Relaxed structures: Na2RuF6

One point defect at a time was put into Na2RuF6: F vacancy; Na vacancy; Ru-on-Na antisite. The perfect cell has 27 atoms. Its lattice was held, and the atoms relaxed.

A neutral F vacancy in Na2RuF6 (P-31m), 27-atom cell, spin-polarized, relaxed in r2SCAN:
26
Lattice="-2.7046 4.6844 4.6441 -2.7046 -4.6844 4.6441 5.4091 0 4.6441" pbc="T T T"
Ru 0.036 0 2.317
F 1.001 -1.382 3.278
F 1.001 1.382 3.278
F -1.763 0 3.449
F -1.914 -3.337 3.525
F 3.824 0 3.496
F -1.914 3.337 3.525
Na 2.73 -1.583 4.768
Na 2.73 1.583 4.768
F -0.757 -1.356 5.798
F -0.757 1.356 5.798
F 1.601 0 5.864
Ru -0.013 0 6.943
F -1.668 0 7.985
F 0.728 -1.345 8.096
F 0.728 1.345 8.096
Na -2.618 -1.678 9.099
Na -2.618 1.678 9.099
Na 2.681 -1.539 9.276
Na 2.681 1.539 9.276
F 1.937 -3.243 10.575
F -0.892 -1.365 10.554
F 1.487 0 10.556
F -0.892 1.365 10.554
F 1.937 3.243 10.575
Ru -0.047 0 11.669

A neutral F vacancy in Na2RuF6 (P-31m), 27-atom cell, spin-polarized, relaxed in PBEsol:
26
Lattice="-2.7324 4.7327 4.6355 -2.7324 -4.7327 4.6355 5.4649 0 4.6355" pbc="T T T"
Ru 0 0 2.312
F 0.958 -1.366 3.269
F 0.958 1.366 3.269
F -1.938 -3.39 3.525
F -1.742 0 3.469
F 3.849 0 3.476
F -1.938 3.39 3.525
Na 2.752 -1.594 4.724
Na 2.752 1.594 4.724
F -0.754 -1.386 5.806
F 1.598 0 5.846
F -0.754 1.386 5.806
Ru -0.009 0 6.928
F -1.643 0 7.989
F 0.736 -1.369 8.059
F 0.736 1.369 8.059
Na -2.642 -1.684 9.096
Na -2.642 1.684 9.096
Na 2.701 -1.551 9.271
Na 2.701 1.551 9.271
F 1.944 -3.319 10.543
F -0.861 -1.362 10.536
F 1.535 0 10.55
F -0.861 1.362 10.536
F 1.944 3.319 10.543
Ru -0.035 0 11.65

A neutral Na vacancy in Na2RuF6 (P-31m), 27-atom cell, spin-polarized, relaxed in r2SCAN:
{"group": "R32", "cell": {"a": 9.369, "c": 13.932}, "sites": [["F", "18f", 0.0766, 0.8358, 0.9117], ["F", "18f", 0.0804, 0.5466, 0.9078], ["F", "18f", 0.094, 0.8748, 0.5824], ["Na", "6c", 0, 0, 0.3134], ["Na", "9d", 0, 0.3008, 0], ["Ru", "9e", 0, 0.6862, 0.5]]}

A neutral Na vacancy in Na2RuF6 (P-31m), 27-atom cell, spin-polarized, relaxed in PBEsol:
{"group": "R32", "cell": {"a": 9.465, "c": 13.906}, "sites": [["F", "18f", 0.0779, 0.8353, 0.4112], ["F", "18f", 0.0798, 0.5485, 0.4075], ["F", "18f", 0.0925, 0.8728, 0.0817], ["Na", "6c", 0, 0, 0.1866], ["Na", "9e", 0, 0.3005, 0.5], ["Ru", "9d", 0, 0.6854, 0]]}

A neutral Ru-on-Na antisite in Na2RuF6 (P-31m), 27-atom cell, spin-polarized, relaxed in r2SCAN:
{"group": "R32", "cell": {"a": 9.369, "c": 13.932}, "sites": [["F", "18f", 0.0792, 0.8536, 0.2516], ["F", "18f", 0.0822, 0.5604, 0.2422], ["F", "18f", 0.1047, 0.8937, 0.9138], ["Na", "6c", 0, 0, 0.3512], ["Na", "9d", 0, 0.3433, 0], ["Ru", "3a", 0, 0, 0], ["Ru", "9e", 0, 0.6532, 0.5]]}

A neutral Ru-on-Na antisite in Na2RuF6 (P-31m), 27-atom cell, spin-polarized, relaxed in PBEsol:
{"group": "R32", "cell": {"a": 9.465, "c": 13.906}, "sites": [["F", "18f", 0.0757, 0.8503, 0.753], ["F", "18f", 0.0779, 0.5597, 0.7408], ["F", "18f", 0.1018, 0.8945, 0.4143], ["Na", "6c", 0, 0, 0.1467], ["Na", "9e", 0, 0.343, 0.5], ["Ru", "3b", 0, 0, 0.5], ["Ru", "9d", 0, 0.651, 0]]}
